Crystal record: In3NTe3 (P-62m)

In3NTe3 was modelled from Sc3NTe3 (P-62m; itself a randomly generated crystal) by replacing Sc by In.

The geometry is from PBEsol (VASP, 520 eV cutoff) under symmetry constraints. Single-point runs followed with r2SCAN (VASP). Values from the machine-learned potential PET-OMat-S follow a separate relaxation.

Computing times, on virtual CPUs of a shared server
Method | k-points | One run
PBEsol (VASP) | 6×6×10 | 3.6 min on 2 CPUs
r2SCAN (VASP) | 6×6×10 | 7 min on 2 CPUs
PET-OMat-S | n/a | under 1 s on 1 CPU
One run is the wall time to compute the 7-atom cell from scratch, at fixed geometry with those k-points, plus any analysis of its bands, orbitals and charges, which differs between methods.

A machine-learned potential finds that this structure, once disturbed, distorts and gains at least 216 meV per atom. The density of states is a broadened average over interpolated bands, and can be 20% or more from the value at the Fermi level itself.

The crystal is hexagonal (P-62m). Its primitive cell in JSON:
{"lattice_angstrom": [[7.2323, 0.0, 0.0], [-3.6162, 6.2634, 0.0], [0.0, 0.0, 3.96]], "species": ["N", "In", "In", "In", "Te", "Te", "Te"], "fractional": [[0.0, 0.0, 0.5], [0.7075, 0.7075, 0.5], [0.2925, 0.0, 0.5], [0.0, 0.2925, 0.5], [0.4, 0.4, 0.0], [0.6, 0.0, 0.0], [0.0, 0.6, 0.0]]}

At 0 K, local-orbital PBE in the program SIESTA finds it unstable, with imaginary vibration at the zone centre (down to 83i cm⁻¹). In PBEsol it is unstable against its elements.

Formation energy (eV/atom): PBEsol gives 0.177, PET-OMat-S gives 0.168
Volume per atom (Å³): PBEsol gives 25.63, PET-OMat-S gives 27.39
Density of states at E_F (states/eV per atom): PBEsol gives 0.55, r2SCAN gives 0.45
Highest phonon at Γ (cm⁻¹): PET-OMat-S gives 520

It has no band gap in PBEsol, and the states at the Fermi level are mainly Te p.